Relaxed structures: Pmn21 WTe2(001) on R3m InSe(0001)

2 cells of WTe2(001) on 3 of InSe(0001), with [1-10] along [10-10]; the film is strained by −0.4% and −3.9% in the plane and +2.7% along its normal. The learned potential PET-MAD placed the film on the substrate, for up to three pairs of terminations. DFT then relaxed up to 6 Å on each side of the interface, with the rest of the substrate held and the rest of the film rigid, and the same atoms of each slab alone.

The interface (18 In, 18 Se, 16 Te and 8 W atoms), relaxed in r2SCAN+rVV10:
60
Lattice="0 6.9663 0 -6.033 -3.4832 0 0 0 50.4" pbc="T T F"
Se -6.028 -3.477 6.722
Se -4.017 0.006 6.722
Se -2.006 3.489 6.722
In -6.028 -1.155 7.995
In -2.006 -1.155 7.995
In -4.017 2.328 7.995
In -2.011 -1.161 10.79
In -4.022 2.322 10.79
In 0 2.322 10.79
Se -4.022 0 12.061
Se 0 0 12.061
Se -2.011 3.483 12.061
Se -2.011 -1.161 15.165
Se -4.022 2.322 15.165
Se 0 2.322 15.165
In -4.022 -2.322 16.435
In -2.011 1.161 16.435
In 0 4.644 16.435
In -4.022 -2.322 19.223
In -2.011 1.161 19.223
In 0 4.644 19.223
Se -2.011 -1.161 20.493
Se -4.022 2.322 20.493
Se 0 2.322 20.493
Se -4.022 -2.322 23.598
Se -2.011 1.161 23.598
Se 0 4.644 23.598
In -4.023 0.003 24.867
In -0.002 -0.002 24.861
In -2.008 3.481 24.864
In -0.012 6.958 27.644
In -4.016 0.021 27.657
In -1.99 3.478 27.65
Se -6.031 1.168 28.944
Se -2.002 1.162 28.941
Se -4.02 4.642 28.884
Te -5.554 -3.098 32.26
Te -2.523 -1.348 32.258
Te -5.567 0.426 32.859
Te -2.555 2.175 32.852
W -3.751 4.25 34.248
W -0.731 5.985 34.258
W -3.314 0.016 34.466
W -0.309 1.752 34.466
Te -4.512 2.091 35.855
Te -1.503 3.829 35.857
Te -4.536 -1.359 36.461
Te -1.519 0.379 36.468
Te -5.955 1.105 39.561
Te -2.938 2.846 39.561
Te -5.946 -2.394 40.158
Te -2.929 -0.653 40.158
W -4.742 2.49 41.565
W -1.726 4.232 41.565
W -5.18 -0.249 41.783
W -2.163 1.492 41.783
Te -3.978 4.64 43.196
Te -0.961 6.382 43.196
Te -3.971 1.133 43.786
Te -0.954 2.875 43.786

The strained slab of Pmn21 WTe2(001) alone (16 Te and 8 W atoms), relaxed in r2SCAN+rVV10:
24
Lattice="0 6.9663 0 -6.033 -3.4832 0 0 0 25.6" pbc="T T F"
Te -5.519 -3.082 7.05
Te -2.502 -1.342 7.052
Te -5.541 0.438 7.644
Te -2.525 2.178 7.644
W -3.723 4.254 9.043
W -0.704 5.998 9.042
W -3.296 0.02 9.257
W -0.278 1.764 9.256
Te -4.493 2.097 10.649
Te -1.476 3.84 10.648
Te -4.51 -1.356 11.254
Te -1.495 0.387 11.252
Te -5.853 0.96 14.358
Te -2.836 2.702 14.358
Te -5.844 -2.539 14.955
Te -2.827 -0.797 14.955
W -4.64 2.346 16.362
W -1.624 4.087 16.362
W -5.078 -0.394 16.58
W -2.061 1.348 16.58
Te -3.876 4.495 17.993
Te -0.86 6.237 17.993
Te -3.869 0.988 18.583
Te -0.852 2.73 18.583
